Relaxed structures from a DFT study of these cases:
- bis(tert-butylimido)bis(dimethylamido)molybdenum adsorbed on a full inhibitor layer of butanal (bound by butanal → C4H7O* + ½ H2; 5.6 per nm²) on bare TiN(100)
- the reaction Mo(NtBu)2(NMe2)2 → Mo(NtBu)2(NMe2)* + NMe2* (Mo(NtBu)2(NMe2)2 = bis(tert-butylimido)bis(dimethylamido)molybdenum) at a full inhibitor layer of butanal (bound by butanal → C4H7O* + ½ H2; 5.6 per nm²) on bare TiN(100)
- the reaction [C4H7O]* + Mo(NtBu)2(NMe2)2 → NMe2* + [C4H7O]Mo(NtBu)2(NMe2)* (Mo(NtBu)2(NMe2)2 = bis(tert-butylimido)bis(dimethylamido)molybdenum) at a full inhibitor layer of butanal (bound by butanal → C4H7O* + ½ H2; 5.6 per nm²) on bare TiN(100)
- bis(tert-butylimido)bis(dimethylamido)molybdenum adsorbed on a full inhibitor layer of butanal (bound by butanal → C4H7O* + ½ H2; 5.6 per nm²), less one molecule per cell, on bare TiN(100)
- the reaction [C4H7O]* + Mo(NtBu)2(NMe2)2 → NMe2* + [C4H7O]Mo(NtBu)2(NMe2)* (Mo(NtBu)2(NMe2)2 = bis(tert-butylimido)bis(dimethylamido)molybdenum) at a full inhibitor layer of butanal (bound by butanal → C4H7O* + ½ H2; 5.6 per nm²), less one molecule per cell, on bare TiN(100)
- the reaction Mo(NtBu)2(NMe2)2 → Mo(NtBu)2(NMe2)* + NMe2* (Mo(NtBu)2(NMe2)2 = bis(tert-butylimido)bis(dimethylamido)molybdenum) at a full inhibitor layer of butanal (bound by butanal → C4H7O* + ½ H2; 5.6 per nm²), less one molecule per cell, on bare TiN(100)

They can include metastable forms and reference structures, such as a clean host or a free molecule. Learned potentials proposed many of the starting structures, and made any amorphous part.

A slab (C52H100MoN84O10Ti80), relaxed in r2SCAN+rVV10 with the first 80 atoms held:
327
Lattice="13.3585 0 0 0 13.3585 0 0 0 32.5" pbc="T T F"
N 0 0 6
N 6.679 0 6
Ti 4.676 0.668 6
Ti 11.355 0.668 6
N 2.672 1.336 6
N 9.351 1.336 6
Ti 0.668 2.004 6
Ti 7.347 2.004 6
N 5.343 2.672 6
N 12.023 2.672 6
Ti 3.34 3.34 6
Ti 10.019 3.34 6
N 1.336 4.008 6
N 8.015 4.008 6
Ti 6.011 4.676 6
Ti 12.691 4.676 6
N 4.008 5.343 6
N 10.687 5.343 6
Ti 2.004 6.011 6
Ti 8.683 6.011 6
N 0 6.679 6
N 6.679 6.679 6
Ti 4.676 7.347 6
Ti 11.355 7.347 6
N 2.672 8.015 6
N 9.351 8.015 6
Ti 0.668 8.683 6
Ti 7.347 8.683 6
N 5.343 9.351 6
N 12.023 9.351 6
Ti 3.34 10.019 6
Ti 10.019 10.019 6
N 1.336 10.687 6
N 8.015 10.687 6
Ti 6.011 11.355 6
Ti 12.691 11.355 6
N 4.008 12.023 6
N 10.687 12.023 6
Ti 2.004 12.691 6
Ti 8.683 12.691 6
Ti 0 0 8.112
Ti 6.679 0 8.112
N 4.676 0.668 8.112
N 11.355 0.668 8.112
Ti 2.672 1.336 8.112
Ti 9.351 1.336 8.112
N 0.668 2.004 8.112
N 7.347 2.004 8.112
Ti 5.343 2.672 8.112
Ti 12.023 2.672 8.112
N 3.34 3.34 8.112
N 10.019 3.34 8.112
Ti 1.336 4.008 8.112
Ti 8.015 4.008 8.112
N 6.011 4.676 8.112
N 12.691 4.676 8.112
Ti 4.008 5.343 8.112
Ti 10.687 5.343 8.112
N 2.004 6.011 8.112
N 8.683 6.011 8.112
Ti 0 6.679 8.112
Ti 6.679 6.679 8.112
N 4.676 7.347 8.112
N 11.355 7.347 8.112
Ti 2.672 8.015 8.112
Ti 9.351 8.015 8.112
N 0.668 8.683 8.112
N 7.347 8.683 8.112
Ti 5.343 9.351 8.112
Ti 12.023 9.351 8.112
N 3.34 10.019 8.112
N 10.019 10.019 8.112
Ti 1.336 10.687 8.112
Ti 8.015 10.687 8.112
N 6.011 11.355 8.112
N 12.691 11.355 8.112
Ti 4.008 12.023 8.112
Ti 10.687 12.023 8.112
N 2.004 12.691 8.112
N 8.683 12.691 8.112
Ti 4.666 0.649 10.223
Ti 11.37 0.658 10.224
N 2.674 1.342 10.23
N 9.353 1.33 10.244
Ti 0.669 1.988 10.222
Ti 7.349 2.023 10.213
N 5.338 2.665 10.242
N 12.022 2.676 10.227
Ti 3.347 3.366 10.217
Ti 10.003 3.351 10.208
N 1.328 4.006 10.249
Ti 6.013 4.666 10.231
Ti 12.68 4.71 10.211
Ti 2.014 6.007 10.237
Ti 8.708 6.007 10.227
Ti 4.673 7.347 10.232
Ti 11.353 7.356 10.229
Ti 0.64 8.669 10.225
Ti 7.357 8.713 10.23
Ti 3.373 10.038 10.219
Ti 10.03 9.997 10.229
N 1.338 10.678 10.235
Ti 6.003 11.33 10.22
Ti 12.687 11.362 10.228
N 10.683 12.017 10.237
Ti 1.993 12.691 10.221
Ti 8.677 12.67 10.221
N 6.678 13.356 10.234
N 8.013 4.012 10.263
N 4.012 5.349 10.27
N 10.688 5.349 10.262
N 0.003 6.684 10.271
N 6.689 6.684 10.259
N 2.669 8.024 10.258
N 9.35 8.012 10.274
N 5.349 9.343 10.268
N 12.023 9.353 10.274
N 8.019 10.689 10.27
N 4.008 12.027 10.263
N 0.001 13.356 10.267
Ti 6.669 0.001 12.206
Ti 2.664 1.332 12.21
Ti 12.034 2.649 12.198
N 12.682 4.654 12.246
Ti 1.328 10.698 12.209
Ti 10.696 12.042 12.221
N 4.672 0.676 12.329
Ti 9.336 1.333 12.299
N 0.668 2.006 12.333
N 7.325 1.98 12.285
Ti 5.341 2.677 12.302
N 3.312 3.328 12.294
N 10.043 3.327 12.263
Ti 1.335 4.021 12.305
N 6.041 4.675 12.316
N 2.035 6.019 12.321
N 8.676 5.988 12.29
Ti 6.674 6.67 12.26
N 4.678 7.328 12.315
N 11.36 7.352 12.316
Ti 2.69 8.012 12.285
N 0.674 8.697 12.339
N 7.335 8.69 12.287
N 3.331 10.038 12.262
N 10.025 10.036 12.31
N 6.009 11.366 12.319
N 12.696 11.365 12.318
N 2.001 12.693 12.312
N 8.685 12.705 12.319
N 11.352 0.672 12.352
Ti 8.017 3.992 12.429
Ti 13.342 6.697 12.434
Ti 4.008 5.336 12.465
Ti 10.692 5.314 12.535
Ti 9.369 8.02 12.487
Ti 5.356 9.365 12.484
Ti 8.018 10.705 12.545
Ti 0.009 0.01 12.594
Ti 12.033 9.362 12.59
Ti 4 12.038 12.553
O 8.212 3.598 14.339
O 0.124 6.361 14.316
O 9.104 7.966 14.312
O 5.093 9.189 14.334
O 0.049 0.012 14.415
O 4.21 4.996 14.365
O 10.737 5.248 14.353
O 11.973 9.379 14.414
O 7.951 10.802 14.378
O 3.927 12.08 14.385
H 2.661 10.017 14.643
H 7.857 0.968 14.689
H 3.738 2.364 14.704
C 9.078 2.689 14.723
H 12.967 3.777 14.728
C 8.867 1.343 14.811
C 5.022 4.041 14.782
C 0.922 5.42 14.764
C 4.746 2.712 14.9
C 0.631 4.097 14.908
H 10.068 3.074 14.987
H 1.927 5.746 15.047
H 8.007 5.67 15.032
C 4.105 8.567 14.973
H 6.024 4.363 15.072
C 8.062 7.771 15.115
C 2.842 9.042 15.081
H 9.785 12.795 15.127
H 5.65 0.817 15.353
H 10.848 0.807 15.409
H 1.569 2.215 15.359
C 7.543 6.569 15.428
H 0.967 8.062 15.42
H 6.417 11.757 15.355
C 9.824 0.452 15.542
H 4.397 7.633 15.454
C 7.337 11.182 15.495
C 10.804 5.647 15.619
H 7.65 8.678 15.553
C 11.408 9.595 15.6
H 10.744 10.463 15.64
C 3.419 12.402 15.573
H 2.657 13.187 15.56
C 13.202 0.027 15.732
H 2.523 3.646 15.746
C 5.603 1.835 15.762
H 6.618 2.232 15.785
C 1.512 3.236 15.76
H 10.492 6.677 15.782
C 1.779 8.517 15.995
H 0.008 11.332 16.013
H 13.035 1.02 16.147
H 5.611 6.013 16.236
H 11.534 3.847 16.403
H 1.315 9.388 16.476
C 13.189 12.289 16.496
C 11.228 4.867 16.62
C 6.578 6.407 16.565
H 12.276 7.967 16.572
H 2.748 6.673 16.667
C 11.619 8.828 16.676
C 7.786 10.847 16.712
H 4.513 11 16.653
C 3.784 11.804 16.715
H 8.683 10.236 16.766
C 9.471 0.401 17.031
H 6.371 7.385 17.013
H 7.439 4.502 17.145
C 2.262 7.562 17.076
H 8.409 0.181 17.161
H 4.007 1.466 17.2
C 5.055 1.776 17.19
C 1.031 3.19 17.211
H 0.007 2.822 17.292
H 9.673 1.368 17.501
H 1.053 4.194 17.641
C 7.171 5.457 17.609
H 10.038 12.986 17.554
H 5.124 2.757 17.667
H 1.42 7.222 17.685
H 2.987 8.049 17.734
H 5.617 1.062 17.798
H 1.673 2.544 17.816
H 6.316 11.922 17.811
H 2.403 12.86 17.936
C 11.339 5.311 18.039
H 8.088 5.876 18.033
C 10.968 9.055 18.001
H 10.511 10.05 18.026
C 7.115 11.197 17.995
C 12.872 12.269 17.955
H 11.947 0.871 18.138
H 10.137 8.346 18.137
H 5.775 9.488 18.102
H 11.956 11.681 18.095
C 3.237 12.159 18.057
H 10.831 6.272 18.16
H 12.394 5.483 18.299
H 2.036 10.364 18.311
H 4.235 4.964 18.443
H 6.477 5.249 18.425
H 0.286 11.698 18.482
C 12.712 0.265 18.626
H 0.287 0.828 18.607
H 4.001 12.692 18.644
C 6.55 9.965 18.709
H 7.834 11.686 18.664
H 7.735 2.502 18.848
H 9.711 4.092 18.761
H 11.294 3.334 18.932
H 2.652 5.62 18.886
H 7.334 9.222 18.88
C 2.793 10.933 18.855
C 10.756 4.284 19.005
H 3.637 10.264 19.035
H 12.775 9.591 19.083
C 3.464 4.971 19.217
H 12.358 7.883 19.182
C 11.941 8.892 19.169
H 3.082 3.956 19.332
H 6.881 0.32 19.459
H 5.494 6.796 19.647
H 12.416 0.142 19.669
H 6.117 10.227 19.677
H 2.378 11.219 19.824
C 7.791 2.738 19.922
H 2.523 1.039 20.03
H 7.687 3.817 20.04
H 10.813 4.622 20.042
H 3.948 7.573 20.029
H 11.447 9.064 20.127
H 8.794 2.451 20.27
C 4.684 6.843 20.376
C 6.88 0.605 20.52
C 4.026 5.468 20.551
N 6.765 2.039 20.661
H 1.75 2.429 20.809
C 1.998 1.372 20.928
H 6.052 0.1 21.016
H 7.822 0.233 20.951
H 1.07 0.806 21.02
N 5.016 4.529 21.024
H 2.145 6.303 21.257
H 5.095 7.192 21.325
H 3.708 12.654 21.423
C 2.891 5.571 21.578
H 2.405 4.6 21.693
Mo 5.444 2.986 21.768
N 4.116 1.869 22.004
C 2.879 1.159 22.162
C 3.197 13.024 22.315
H 3.286 5.874 22.549
H 2.279 12.447 22.451
H 6.486 5.481 23.189
H 3.844 12.859 23.178
H 1.959 2.741 23.323
C 2.168 1.674 23.418
N 6.184 3.44 23.534
H 1.225 1.144 23.569
C 6.595 4.751 23.988
H 5.992 1.462 24.211
H 2.799 1.526 24.296
H 7.646 4.743 24.312
C 6.307 2.441 24.575
H 5.992 5.077 24.848
H 7.346 2.357 24.922
H 5.687 2.698 25.447

A slab (C52H100MoN84O10Ti80), relaxed in r2SCAN+rVV10 with the first 80 atoms held:
327
Lattice="13.3585 0 0 0 13.3585 0 0 0 32.5" pbc="T T F"
N 0 0 6
N 6.679 0 6
Ti 4.676 0.668 6
Ti 11.355 0.668 6
N 2.672 1.336 6
N 9.351 1.336 6
Ti 0.668 2.004 6
Ti 7.347 2.004 6
N 5.343 2.672 6
N 12.023 2.672 6
Ti 3.34 3.34 6
Ti 10.019 3.34 6
N 1.336 4.008 6
N 8.015 4.008 6
Ti 6.011 4.676 6
Ti 12.691 4.676 6
N 4.008 5.343 6
N 10.687 5.343 6
Ti 2.004 6.011 6
Ti 8.683 6.011 6
N 0 6.679 6
N 6.679 6.679 6
Ti 4.676 7.347 6
Ti 11.355 7.347 6
N 2.672 8.015 6
N 9.351 8.015 6
Ti 0.668 8.683 6
Ti 7.347 8.683 6
N 5.343 9.351 6
N 12.023 9.351 6
Ti 3.34 10.019 6
Ti 10.019 10.019 6
N 1.336 10.687 6
N 8.015 10.687 6
Ti 6.011 11.355 6
Ti 12.691 11.355 6
N 4.008 12.023 6
N 10.687 12.023 6
Ti 2.004 12.691 6
Ti 8.683 12.691 6
Ti 0 0 8.112
Ti 6.679 0 8.112
N 4.676 0.668 8.112
N 11.355 0.668 8.112
Ti 2.672 1.336 8.112
Ti 9.351 1.336 8.112
N 0.668 2.004 8.112
N 7.347 2.004 8.112
Ti 5.343 2.672 8.112
Ti 12.023 2.672 8.112
N 3.34 3.34 8.112
N 10.019 3.34 8.112
Ti 1.336 4.008 8.112
Ti 8.015 4.008 8.112
N 6.011 4.676 8.112
N 12.691 4.676 8.112
Ti 4.008 5.343 8.112
Ti 10.687 5.343 8.112
N 2.004 6.011 8.112
N 8.683 6.011 8.112
Ti 0 6.679 8.112
Ti 6.679 6.679 8.112
N 4.676 7.347 8.112
N 11.355 7.347 8.112
Ti 2.672 8.015 8.112
Ti 9.351 8.015 8.112
N 0.668 8.683 8.112
N 7.347 8.683 8.112
Ti 5.343 9.351 8.112
Ti 12.023 9.351 8.112
N 3.34 10.019 8.112
N 10.019 10.019 8.112
Ti 1.336 10.687 8.112
Ti 8.015 10.687 8.112
N 6.011 11.355 8.112
N 12.691 11.355 8.112
Ti 4.008 12.023 8.112
Ti 10.687 12.023 8.112
N 2.004 12.691 8.112
N 8.683 12.691 8.112
Ti 4.666 0.65 10.223
Ti 11.365 0.66 10.218
N 2.674 1.342 10.23
N 9.351 1.331 10.243
Ti 0.669 1.989 10.221
Ti 7.348 2.023 10.213
N 5.338 2.665 10.242
N 12.022 2.677 10.227
Ti 3.347 3.364 10.216
Ti 10.003 3.352 10.209
N 1.328 4.006 10.248
Ti 6.013 4.666 10.233
Ti 12.679 4.712 10.21
Ti 2.014 6.007 10.238
Ti 8.708 6.008 10.228
Ti 4.673 7.346 10.233
Ti 11.354 7.357 10.231
Ti 0.641 8.667 10.226
Ti 7.357 8.712 10.23
Ti 3.373 10.037 10.218
Ti 10.031 9.996 10.229
N 1.338 10.677 10.235
Ti 6.004 11.33 10.219
Ti 12.687 11.36 10.229
N 10.684 12.016 10.236
Ti 1.996 12.69 10.221
Ti 8.678 12.67 10.22
N 6.678 13.356 10.235
N 8.012 4.013 10.263
N 4.012 5.348 10.27
N 10.688 5.35 10.262
N 0.003 6.683 10.275
N 6.689 6.684 10.261
N 2.669 8.024 10.26
N 9.35 8.012 10.276
N 5.349 9.342 10.269
N 12.024 9.353 10.274
N 8.02 10.688 10.27
N 4.009 12.026 10.262
N 0.001 13.356 10.263
Ti 6.671 0.001 12.207
Ti 2.664 1.329 12.211
Ti 12.032 2.652 12.199
N 12.68 4.655 12.243
Ti 1.331 10.697 12.208
Ti 10.695 12.042 12.219
N 4.672 0.675 12.327
N 11.348 0.675 12.34
Ti 9.338 1.332 12.301
N 0.666 2.005 12.338
N 7.324 1.979 12.289
Ti 5.339 2.677 12.305
N 3.311 3.327 12.291
N 10.043 3.33 12.262
Ti 1.331 4.011 12.302
N 6.04 4.675 12.319
N 2.035 6.017 12.322
N 8.677 5.99 12.291
Ti 6.674 6.67 12.264
N 4.678 7.326 12.315
N 11.362 7.353 12.319
Ti 2.691 8.012 12.29
N 0.675 8.694 12.341
N 7.335 8.691 12.289
N 3.333 10.039 12.259
N 10.027 10.035 12.305
N 6.011 11.365 12.318
N 12.696 11.365 12.323
N 2.002 12.691 12.313
N 8.685 12.706 12.317
Ti 8.017 3.989 12.432
Ti 13.347 6.69 12.449
Ti 0.002 0.017 12.547
Ti 4.004 5.335 12.465
Ti 10.691 5.318 12.536
Ti 9.369 8.023 12.49
Ti 5.357 9.366 12.485
Ti 8.02 10.705 12.541
Ti 12.036 9.363 12.597
Ti 4.002 12.039 12.556
O 8.215 3.593 14.344
O 0.136 6.318 14.319
O 9.104 7.985 14.318
O 5.076 9.187 14.336
O 4.192 4.988 14.365
O 10.731 5.258 14.355
O 11.987 9.398 14.417
O 7.977 10.81 14.371
O 3.948 12.081 14.386
O 0.019 13.351 14.397
H 2.661 10.051 14.63
H 7.932 0.943 14.731
H 3.723 2.352 14.701
C 9.106 2.703 14.711
H 12.877 3.765 14.734
C 8.934 1.351 14.812
C 5.005 4.032 14.777
C 0.903 5.345 14.767
C 4.733 2.702 14.889
H 10.095 3.109 14.945
C 0.553 4.039 14.923
C 4.068 8.564 14.943
H 1.921 5.633 15.042
H 7.96 5.698 14.976
C 2.813 9.062 15.048
H 6.007 4.354 15.066
C 8.06 7.792 15.117
H 9.883 12.824 15.147
H 5.648 0.809 15.33
H 10.966 0.842 15.273
H 1.389 2.101 15.321
H 0.916 8.11 15.342
H 0.456 11.574 15.342
C 7.509 6.595 15.391
H 4.336 7.614 15.406
H 6.494 11.815 15.374
C 9.955 0.499 15.51
C 7.415 11.235 15.497
C 0.074 12.59 15.488
C 10.763 5.654 15.624
H 7.675 8.696 15.587
C 11.493 9.653 15.627
C 3.532 12.369 15.616
C 5.602 1.826 15.74
H 6.617 2.226 15.75
C 1.394 3.113 15.748
H 2.424 3.476 15.742
H 10.933 10.589 15.706
H 2.807 13.186 15.684
H 10.433 6.679 15.783
C 1.726 8.543 15.936
H 5.562 6.054 16.162
H 11.495 3.86 16.422
H 1.268 9.414 16.422
C 6.531 6.419 16.515
H 12.218 7.924 16.537
C 11.171 4.875 16.634
H 2.664 6.679 16.601
H 4.636 10.888 16.581
C 11.654 8.843 16.68
C 7.907 10.941 16.708
C 3.939 11.712 16.71
C 13.039 13.011 16.696
H 12.654 0.665 16.781
H 8.802 10.325 16.754
C 9.724 0.52 17.023
H 7.387 4.496 17.047
H 6.337 7.389 16.986
C 2.171 7.563 17.011
H 4.024 1.447 17.196
C 5.069 1.766 17.174
C 0.921 3.045 17.203
H 8.678 0.303 17.25
H 13.241 2.716 17.278
H 9.953 1.511 17.426
C 7.091 5.429 17.539
H 10.341 13.139 17.538
H 5.133 2.749 17.648
H 1.308 7.217 17.585
H 0.994 4.029 17.672
H 2.878 8.032 17.701
H 5.644 1.059 17.777
H 1.533 2.342 17.775
H 0.349 11.319 17.79
H 6.453 12.042 17.792
C 13.017 12.157 17.917
H 7.986 5.836 18.019
C 11.062 9.096 18.027
C 7.269 11.34 17.993
H 12.025 11.703 18.029
H 2.677 12.791 18.027
C 11.238 5.315 18.056
H 10.646 10.108 18.067
C 3.469 12.037 18.088
H 10.726 6.275 18.167
H 10.208 8.42 18.187
H 5.981 9.602 18.197
H 6.365 5.181 18.316
H 12.285 5.487 18.346
H 2.17 10.308 18.321
H 3.943 5.02 18.513
H 7.993 11.873 18.621
H 9.599 4.074 18.729
H 4.285 12.498 18.665
C 6.741 10.134 18.775
H 7.588 2.39 18.861
C 2.979 10.808 18.855
H 11.186 3.339 18.952
C 10.633 4.282 19.004
H 7.546 9.425 18.986
H 3.788 10.085 18.976
H 2.499 5.893 19.052
H 12.917 9.562 19.062
H 0.961 0.021 19.164
H 12.447 7.866 19.154
C 12.063 8.889 19.164
C 13.326 12.931 19.194
H 12.607 0.384 19.333
C 3.269 5.184 19.359
H 5.486 6.83 19.384
H 6.595 0.284 19.602
H 2.796 4.234 19.611
H 6.299 10.437 19.728
H 2.619 11.079 19.85
C 7.62 2.698 19.919
H 4.084 7.781 19.902
H 7.557 3.785 19.959
H 10.652 4.624 20.041
H 11.602 9.064 20.138
H 13.275 12.283 20.072
H 1.813 2.11 20.25
C 4.79 7.004 20.205
H 8.6 2.397 20.317
C 6.593 0.651 20.639
C 4.036 5.72 20.571
N 6.542 2.096 20.671
H 3.05 13.309 20.752
N 4.983 4.718 21.008
H 7.51 0.271 21.114
H 5.357 7.369 21.064
H 5.735 0.223 21.155
C 1.519 2.162 21.299
H 0.56 1.651 21.416
H 2.335 6.78 21.417
H 1.389 3.212 21.568
C 3.059 6.018 21.716
C 2.739 0.032 21.795
Mo 5.278 3.146 21.755
H 1.792 12.859 21.919
N 3.855 2.151 21.986
H 2.523 5.11 21.997
C 2.586 1.509 22.181
H 3.494 12.909 22.42
H 3.604 6.378 22.591
H 6.5 5.553 23.168
N 6.025 3.547 23.529
C 2.195 1.632 23.659
H 1.232 1.148 23.84
H 2.117 2.684 23.94
C 6.547 4.823 23.973
H 5.644 1.606 24.231
H 2.948 1.161 24.292
H 7.594 4.73 24.297
C 6.047 2.555 24.584
H 5.974 5.205 24.831
H 7.072 2.378 24.939
H 5.449 2.882 25.448

A slab (C40H70N80O10Ti80), relaxed in r2SCAN+rVV10 with the first 80 atoms held:
280
Lattice="13.3585 0 0 0 13.3585 0 0 0 27.5" pbc="T T F"
N 0 0 6
N 6.679 0 6
Ti 4.676 0.668 6
Ti 11.355 0.668 6
N 2.672 1.336 6
N 9.351 1.336 6
Ti 0.668 2.004 6
Ti 7.347 2.004 6
N 5.343 2.672 6
N 12.023 2.672 6
Ti 3.34 3.34 6
Ti 10.019 3.34 6
N 1.336 4.008 6
N 8.015 4.008 6
Ti 6.011 4.676 6
Ti 12.691 4.676 6
N 4.008 5.343 6
N 10.687 5.343 6
Ti 2.004 6.011 6
Ti 8.683 6.011 6
N 0 6.679 6
N 6.679 6.679 6
Ti 4.676 7.347 6
Ti 11.355 7.347 6
N 2.672 8.015 6
N 9.351 8.015 6
Ti 0.668 8.683 6
Ti 7.347 8.683 6
N 5.343 9.351 6
N 12.023 9.351 6
Ti 3.34 10.019 6
Ti 10.019 10.019 6
N 1.336 10.687 6
N 8.015 10.687 6
Ti 6.011 11.355 6
Ti 12.691 11.355 6
N 4.008 12.023 6
N 10.687 12.023 6
Ti 2.004 12.691 6
Ti 8.683 12.691 6
Ti 0 0 8.112
Ti 6.679 0 8.112
N 4.676 0.668 8.112
N 11.355 0.668 8.112
Ti 2.672 1.336 8.112
Ti 9.351 1.336 8.112
N 0.668 2.004 8.112
N 7.347 2.004 8.112
Ti 5.343 2.672 8.112
Ti 12.023 2.672 8.112
N 3.34 3.34 8.112
N 10.019 3.34 8.112
Ti 1.336 4.008 8.112
Ti 8.015 4.008 8.112
N 6.011 4.676 8.112
N 12.691 4.676 8.112
Ti 4.008 5.343 8.112
Ti 10.687 5.343 8.112
N 2.004 6.011 8.112
N 8.683 6.011 8.112
Ti 0 6.679 8.112
Ti 6.679 6.679 8.112
N 4.676 7.347 8.112
N 11.355 7.347 8.112
Ti 2.672 8.015 8.112
Ti 9.351 8.015 8.112
N 0.668 8.683 8.112
N 7.347 8.683 8.112
Ti 5.343 9.351 8.112
Ti 12.023 9.351 8.112
N 3.34 10.019 8.112
N 10.019 10.019 8.112
Ti 1.336 10.687 8.112
Ti 8.015 10.687 8.112
N 6.011 11.355 8.112
N 12.691 11.355 8.112
Ti 4.008 12.023 8.112
Ti 10.687 12.023 8.112
N 2.004 12.691 8.112
N 8.683 12.691 8.112
Ti 4.666 0.649 10.223
Ti 11.365 0.66 10.218
N 2.674 1.342 10.23
N 9.352 1.331 10.242
Ti 0.669 1.988 10.221
Ti 7.349 2.024 10.213
N 5.338 2.665 10.242
N 12.022 2.677 10.226
Ti 3.348 3.364 10.217
Ti 10.002 3.352 10.209
N 1.328 4.006 10.249
Ti 6.013 4.666 10.233
Ti 12.678 4.712 10.21
Ti 2.014 6.007 10.239
Ti 8.708 6.007 10.229
Ti 4.673 7.346 10.233
Ti 11.354 7.356 10.231
Ti 0.641 8.666 10.226
Ti 7.358 8.712 10.229
Ti 3.372 10.037 10.218
Ti 10.031 9.996 10.229
N 1.338 10.677 10.235
Ti 6.003 11.331 10.218
Ti 12.687 11.361 10.229
N 10.684 12.017 10.235
Ti 1.996 12.69 10.222
Ti 8.678 12.67 10.219
N 6.678 13.356 10.234
N 8.012 4.013 10.265
N 4.011 5.349 10.271
N 10.688 5.35 10.263
N 0.003 6.683 10.274
N 6.689 6.683 10.26
N 2.669 8.023 10.261
N 9.35 8.012 10.275
N 5.349 9.342 10.267
N 12.024 9.352 10.273
N 8.02 10.688 10.268
N 4.008 12.026 10.263
N 0.001 13.356 10.263
Ti 6.67 0.001 12.206
Ti 2.664 1.329 12.211
Ti 12.032 2.652 12.198
N 12.679 4.655 12.243
Ti 1.332 10.697 12.207
Ti 10.695 12.042 12.218
N 4.672 0.674 12.328
N 11.349 0.674 12.339
Ti 9.338 1.332 12.299
N 0.666 2.004 12.339
N 7.325 1.979 12.289
Ti 5.34 2.678 12.303
N 3.311 3.326 12.292
N 10.044 3.331 12.261
Ti 1.33 4.012 12.301
N 6.041 4.675 12.32
N 2.034 6.017 12.324
N 8.677 5.989 12.292
Ti 6.674 6.671 12.264
N 4.679 7.326 12.316
N 11.361 7.353 12.319
Ti 2.691 8.012 12.293
N 0.676 8.694 12.341
N 7.337 8.691 12.288
N 3.329 10.037 12.264
N 10.027 10.035 12.306
N 6.011 11.365 12.316
N 12.696 11.365 12.322
N 2.001 12.691 12.314
N 8.686 12.707 12.315
Ti 8.018 3.99 12.435
Ti 13.346 6.691 12.449
Ti 4.004 5.334 12.465
Ti 10.693 5.318 12.542
Ti 9.37 8.022 12.488
Ti 5.357 9.368 12.479
Ti 8.021 10.705 12.539
Ti 0.002 0.015 12.553
Ti 12.037 9.363 12.596
Ti 4.001 12.037 12.555
O 8.223 3.59 14.346
O 0.127 6.321 14.318
O 9.106 7.97 14.317
O 5.078 9.198 14.328
O 4.191 4.989 14.369
O 10.733 5.255 14.361
O 11.993 9.4 14.413
O 7.977 10.818 14.368
O 3.947 12.072 14.383
O 0.017 13.344 14.402
H 7.95 0.935 14.729
H 3.738 2.349 14.703
C 9.119 2.699 14.702
H 12.865 3.77 14.741
H 2.629 9.996 14.697
C 8.951 1.347 14.802
C 5.009 4.038 14.78
C 0.893 5.348 14.771
C 4.745 2.705 14.889
H 10.109 3.106 14.926
C 0.542 4.044 14.928
C 4.093 8.543 14.938
H 1.909 5.639 15.049
H 6.009 4.366 15.071
H 7.945 5.7 15.059
C 8.04 7.805 15.093
C 2.83 9.004 15.087
H 9.905 12.82 15.117
H 10.99 0.837 15.238
H 5.679 0.815 15.301
H 1.358 2.101 15.34
C 7.488 6.62 15.416
H 4.387 7.587 15.368
H 0.474 11.588 15.376
H 6.472 11.81 15.353
C 9.981 0.493 15.484
H 0.985 7.968 15.455
H 7.633 8.727 15.505
C 7.403 11.251 15.487
C 0.09 12.606 15.508
C 10.722 5.64 15.634
C 11.508 9.667 15.624
C 3.527 12.364 15.611
C 5.634 1.829 15.719
H 6.645 2.238 15.711
H 2.418 3.466 15.724
H 10.968 10.615 15.704
H 2.808 13.186 15.675
C 1.384 3.118 15.753
H 10.383 6.662 15.79
C 1.803 8.426 16.016
H 5.535 6.085 16.175
H 11.438 3.846 16.448
C 6.477 6.522 16.519
H 12.194 7.921 16.534
H 1.334 9.272 16.535
H 2.837 6.589 16.61
H 4.616 10.875 16.584
C 11.097 4.857 16.654
C 11.651 8.853 16.676
C 7.899 10.984 16.703
C 3.924 11.704 16.708
C 13.071 13.05 16.713
H 12.684 0.704 16.782
H 8.803 10.381 16.756
H 6.237 7.529 16.877
C 9.766 0.506 16.999
C 2.343 7.453 17.059
H 8.722 0.296 17.234
H 4.105 1.392 17.208
C 5.134 1.754 17.164
C 0.932 3.08 17.216
H 13.247 2.775 17.31
H 7.28 4.671 17.316
H 10.009 1.493 17.405
H 10.383 13.118 17.503
H 5.164 2.745 17.622
H 1.029 4.071 17.666
C 7.018 5.672 17.67
H 1.53 7.077 17.683
H 3.074 7.944 17.707
H 5.754 1.078 17.759
H 1.537 2.375 17.792
H 0.419 11.394 17.841
H 6.418 12.061 17.777
C 11.063 9.122 18.022
C 7.253 11.385 17.984
C 13.073 12.222 17.954
H 2.647 12.782 18.007
C 11.105 5.289 18.081
H 7.925 6.117 18.086
H 10.665 10.142 18.056
H 12.09 11.751 18.082
C 3.452 12.044 18.081
H 10.606 6.258 18.174
H 10.198 8.462 18.184
H 6.009 9.62 18.209
H 12.141 5.442 18.416
H 2.189 10.293 18.354
H 6.282 5.568 18.472
H 7.964 11.943 18.605
H 4.259 12.531 18.647
H 9.413 4.08 18.715
C 6.762 10.171 18.777
C 2.985 10.825 18.876
H 10.982 3.311 18.965
C 10.449 4.265 19.007
H 7.587 9.483 18.981
H 3.806 10.122 19.022
H 12.433 7.878 19.15
H 12.919 9.569 19.063
H 0.997 0.141 19.17
C 12.059 8.904 19.16
C 0.015 13.027 19.215
H 12.634 0.464 19.344
H 6.324 10.468 19.733
H 2.613 11.116 19.861
H 10.458 4.604 20.045
H 11.597 9.083 20.133
H 13.341 12.394 20.103
